Relaxed structures: P63mc GaN(11-20) on Pnma MoO3(100)

1 cell of GaN(11-20) on 2 of MoO3(100), with [1-100] along [011]; the film is strained by +4.6% and −3.8% in the plane and +0.3% along its normal. The learned potential PET-MAD placed the film on the substrate, for up to three pairs of terminations. DFT then relaxed up to 6 Å on each side of the interface, with the rest of the substrate held and the rest of the film rigid, and the same atoms of each slab alone.

The strained slab of P63mc GaN(11-20) alone (24 Ga and 24 N atoms), relaxed in r2SCAN+rVV10:
48
Lattice="3.6869 3.9015 0 -3.6869 3.9015 0 0 0 30.72" pbc="T T F"
N 0.696 1.479 6.601
N 1.254 6.042 6.604
Ga -1.903 3.908 6.811
Ga 2.629 4.836 6.809
Ga 0.782 2.643 8.14
Ga 0.139 5.889 8.15
N 2.504 3.471 8.177
N -0.576 4.088 8.184
N 0.665 1.522 9.779
Ga -1.691 3.945 9.797
Ga 2.605 4.602 9.797
N 1.239 6.045 9.781
Ga 0.762 2.639 11.368
N 2.502 3.467 11.374
N -0.589 4.095 11.376
Ga 0.154 5.9 11.371
N 0.659 1.516 12.963
Ga -1.688 3.951 12.963
Ga 2.604 4.593 12.963
N 1.25 6.047 12.963
Ga 0.76 2.642 14.558
N 2.502 3.467 14.558
N -0.593 4.097 14.559
Ga 0.155 5.902 14.559
N 0.659 1.516 16.154
Ga -1.688 3.951 16.154
Ga 2.604 4.593 16.154
N 1.25 6.047 16.154
Ga 0.76 2.642 17.749
N 2.502 3.467 17.749
N -0.593 4.097 17.749
Ga 0.155 5.902 17.749
N 0.659 1.516 19.344
Ga -1.688 3.951 19.345
Ga 2.604 4.593 19.344
N 1.25 6.047 19.345
Ga 0.757 2.655 20.914
N 2.503 3.475 20.941
N -0.608 4.098 20.942
Ga 0.147 5.9 20.916
N 0.656 1.527 22.541
N 1.261 6.04 22.532
Ga -1.71 3.942 22.568
Ga 2.623 4.596 22.573
Ga 0.787 2.892 23.901
Ga -0.064 5.855 23.902
N 2.543 3.431 24.118
N -0.597 4.086 24.121
